Relaxed surfaces of CaGeO3 (Pnma)

Miller indices refer to the conventional cell with roughly a = 5.3 Å, b = 7.4 Å, c = 5.3 Å. A slab's termination, or an adsorbate's site, needn't be the most stable one. Unless it was free, the lattice is the bulk crystal's, which may come from another functional.

A (120) slab (16 Ca, 16 Ge and 48 O atoms), relaxed in r2SCAN:
80
Lattice="5.2609 0 0 0 12.9316 0 0 0 26.9857" pbc="T T F"
O 5.105 1.161 7.099
O 0.484 7.722 7.153
Ca 0.024 12.029 7.964
Ca 0.011 5.696 8.066
O 2.969 5.564 8.277
O 2.288 12.002 8.313
Ge 5.218 2.265 8.365
Ge 5.226 8.736 8.394
O 3.857 9.824 8.388
O 1.027 3.634 8.634
O 3.666 2.883 8.978
O 1.233 9.634 9.25
Ge 2.647 4.382 9.555
Ge 2.676 10.839 9.608
Ca 2.664 0.884 9.662
O 4.849 7.49 9.666
Ca 2.554 7.569 9.693
O 0.397 1.182 9.77
O 4.24 11.896 10.094
O 1.425 5.681 10.355
O 4.096 5.071 10.642
O 1.544 11.864 10.861
O 3.063 9.65 11.075
Ca 5.236 3.163 11.228
O 2.262 3.27 11.163
Ge 5.233 6.448 11.216
Ge 0.034 0.001 11.262
Ca 0.096 9.923 11.368
O 3.779 1.097 11.66
O 1.131 7.877 11.822
O 3.754 7.26 12.083
O 1.121 1.108 12.323
Ca 2.648 5.248 12.577
Ge 2.619 2.18 12.697
Ge 2.647 8.654 12.673
O 4.9 11.83 12.732
O 0.35 5.455 12.781
Ca 2.613 12.037 12.892
O 4.079 3.271 13.217
O 1.534 10.032 13.387
O 4.164 9.442 13.599
O 1.448 3.271 13.769
Ca 5.243 7.436 14.094
O 2.98 1.086 14.204
Ge 5.25 4.362 14.289
O 2.27 7.643 14.254
Ge 0.017 10.819 14.313
Ca 0.017 1.293 14.408
O 3.751 5.434 14.663
O 1.124 12.214 14.902
O 3.762 11.596 15.163
O 1.149 5.445 15.326
Ca 2.726 9.55 15.618
Ge 2.664 6.541 15.723
Ge 2.602 0.094 15.77
O 4.892 3.272 15.823
Ca 2.605 3.379 15.758
O 0.432 9.824 15.91
O 4.174 7.609 16.125
O 1.465 1.471 16.344
O 4.055 0.861 16.631
O 1.61 7.577 16.892
O 3.027 5.36 17.215
Ca 0.033 5.658 17.324
Ca 5.185 11.904 17.293
O 2.219 11.984 17.319
Ge 0.017 2.159 17.431
Ge 0.046 8.634 17.378
O 3.864 9.839 17.735
O 1.035 3.659 18.007
O 3.658 2.908 18.351
Ge 2.588 4.277 18.621
O 1.226 9.65 18.597
Ge 2.595 10.737 18.592
O 0.339 0.978 18.709
O 4.918 7.472 18.673
Ca 2.642 0.846 18.92
Ca 2.654 7.445 19.021
O 3.115 11.752 19.833
O 2.474 5.381 19.887

A (111) slab (16 Ca, 16 Ge and 48 O atoms), relaxed in r2SCAN with the first 29 atoms held:
80
Lattice="7.4574 0 0 3.7113 8.3296 0 0 0 28.3106" pbc="T T F"
O 9.337 5.106 11.895
O 3.953 6.789 12.107
Ca 5.514 2.562 12.232
Ca 1.734 2.539 12.278
O 7.18 6.563 12.558
O 1.901 0.346 13.083
O 7.216 3.921 13.091
Ge 3.746 8.322 13.205
Ge 7.475 8.322 13.205
O 4.023 4.392 13.319
O 9.337 7.968 13.327
O 4.058 1.75 13.852
Ca 9.505 5.775 14.132
Ca 5.724 5.752 14.178
O 7.285 1.525 14.303
O 1.901 3.208 14.516
O 4.023 7.255 14.752
Ge 3.764 3.322 14.872
Ge 7.492 3.322 14.872
O 7.216 7.72 14.992
O 5.626 3.437 15.229
O 7.699 5.12 15.441
Ca 1.803 0.893 15.566
Ca 5.48 0.869 15.612
O 3.469 4.894 15.892
O 3.504 2.252 16.425
O 9.359 7.007 16.417
Ge 3.764 6.653 16.539
Ge 7.492 6.653 16.539
O 4.83 7.023 7.36
Ca 1.85 0.862 7.546
O 7.09 5.106 7.628
O 9.402 6.362 7.665
O 7.645 2.249 8.183
O 3.431 2.609 8.294
Ge 7.709 6.549 8.282
Ge 3.5 6.782 8.375
O 7.337 8.218 8.49
Ca 5.519 3.875 8.629
Ca 9.094 4.016 8.706
O 10.901 8.135 9.489
O 3.554 5.438 9.586
Ge 7.395 1.639 9.85
Ge 3.69 1.74 9.856
O 5.539 1.959 9.866
O 1.871 1.273 10.025
O 7.78 6.128 10.048
O 7.759 3.434 10.521
Ca 5.771 7.466 10.819
O 3.517 3.195 11.02
Ca 9.392 7.444 11.031
O 5.613 4.897 11.091
O 3.971 0.572 11.386
Ge 3.758 4.967 11.503
Ge 7.471 4.967 11.525
O 7.216 1.092 11.698
O 7.69 2.718 16.662
O 5.59 6.239 16.666
O 0.421 0.033 17.163
Ca 5.864 4.036 17.392
Ca 1.938 4.102 17.37
O 7.304 8.179 17.619
O 5.702 1.577 17.938
O 7.662 5.504 18.042
Ge 7.536 1.491 18.201
Ge 3.769 1.692 18.22
O 1.856 1.972 18.401
O 3.278 6.127 18.469
O 3.986 3.538 18.554
Ca 5.71 7.741 19.205
Ca 9.215 7.907 19.467
Ge 3.849 4.913 19.659
O 7.581 0.675 19.804
O 7.517 3.507 19.774
Ge 7.307 5.206 19.82
O 3.696 1.091 19.904
O 5.497 5.503 19.892
O 7.799 6.613 20.611
Ca 1.869 2.437 20.652
O 2.784 4.492 20.899

A (110) slab (12 Ca, 12 Ge and 36 O atoms), relaxed in r2SCAN:
60
Lattice="5.2609 0 0 0 9.1332 0 0 0 28.2531" pbc="T T F"
Ca 2.918 7.382 7.419
O 2.893 0.554 7.617
O 5.183 7.158 7.615
O 1.974 5.363 7.93
Ge 0.497 5.886 8.663
Ge 2.658 1.427 9.053
O 4.948 4.522 9.515
Ca 5.105 8.755 9.504
O 3.517 7.135 9.591
O 1.638 2.733 9.661
O 4.257 1.846 9.763
Ca 2.781 4.799 9.969
O 2.015 0.19 10.18
O 1 6.799 10.183
Ge 0.082 3.057 10.737
Ge 2.545 7.681 10.962
O 4.138 8.554 11.713
O 3.829 3.581 11.835
O 1.162 4.196 11.837
Ca 2.694 1.526 12.046
O 0.397 1.667 12.024
O 2.987 6.119 11.972
Ca 0.014 6.238 12.188
O 1.482 8.203 12.389
Ge 0.036 0.068 13.006
Ge 2.635 4.619 12.998
O 3.874 0.911 13.899
Ca 5.257 3.054 13.909
O 2.317 3.092 14.033
O 4.101 5.092 14.127
O 1.47 5.656 14.126
O 4.947 7.657 14.22
Ca 2.626 7.694 14.344
O 1.244 0.704 14.354
Ge 2.667 1.547 15.247
Ge 0.005 6.129 15.255
O 4.112 2.545 15.864
Ca 2.645 4.51 16.065
Ca 0.064 0.089 16.208
O 3.027 9.082 16.229
O 0.356 4.629 16.281
O 3.792 6.553 16.416
O 1.199 7.167 16.418
O 1.508 2.195 16.54
Ge 5.175 3.068 17.291
Ge 2.712 7.692 17.516
O 4.645 1.425 18.073
O 3.631 3.95 18.07
Ca 0.151 5.95 18.284
O 1.626 8.903 18.49
O 4.269 8.016 18.592
Ca 2.475 1.994 18.749
O 0.887 3.613 18.662
O 2.318 6.227 18.739
Ge 0.028 0.189 19.2
Ge 3.128 4.863 19.59
O 4.604 5.386 20.323
O 0.263 1.061 20.636
O 2.553 3.591 20.638
Ca 0.287 3.367 20.834

A (001) slab (8 Ca, 8 Ge and 24 O atoms), relaxed in r2SCAN:
40
Lattice="5.2855 0 0 0 7.4485 0 0 0 25.1593" pbc="T T F"
O 3.763 3.836 7.648
O 3.763 7.337 7.648
O 0.132 1.862 8.23
Ca 2.662 1.862 8.19
Ca 2.585 5.586 8.502
Ge 5.116 0.052 8.752
Ge 5.116 3.672 8.752
O 0.226 5.586 8.857
O 1.544 0.246 9.619
O 1.544 3.478 9.619
O 4.211 0.235 10.312
O 4.211 3.489 10.312
O 2.735 5.586 10.873
Ge 2.6 0.001 11.229
Ge 2.6 3.723 11.229
Ca 0.211 1.862 11.289
Ca 5.091 5.586 11.306
O 2.536 1.862 11.6
O 1.104 3.982 12.326
O 1.104 7.191 12.326
O 3.747 3.982 12.834
O 3.747 7.191 12.834
O 5.179 1.862 13.559
Ge 5.243 0.001 13.931
Ca 2.854 1.862 13.87
Ge 5.243 3.723 13.931
Ca 2.448 5.586 13.853
O 0.092 5.586 14.286
O 1.568 0.235 14.847
O 1.568 3.489 14.847
O 4.187 0.246 15.54
O 4.187 3.478 15.54
O 2.869 5.586 16.302
Ge 2.473 0.052 16.407
Ge 2.473 3.672 16.407
Ca 5.228 5.586 16.657
O 2.775 1.862 16.93
Ca 0.02 1.862 16.969
O 1.121 3.836 17.511
O 1.121 7.337 17.511
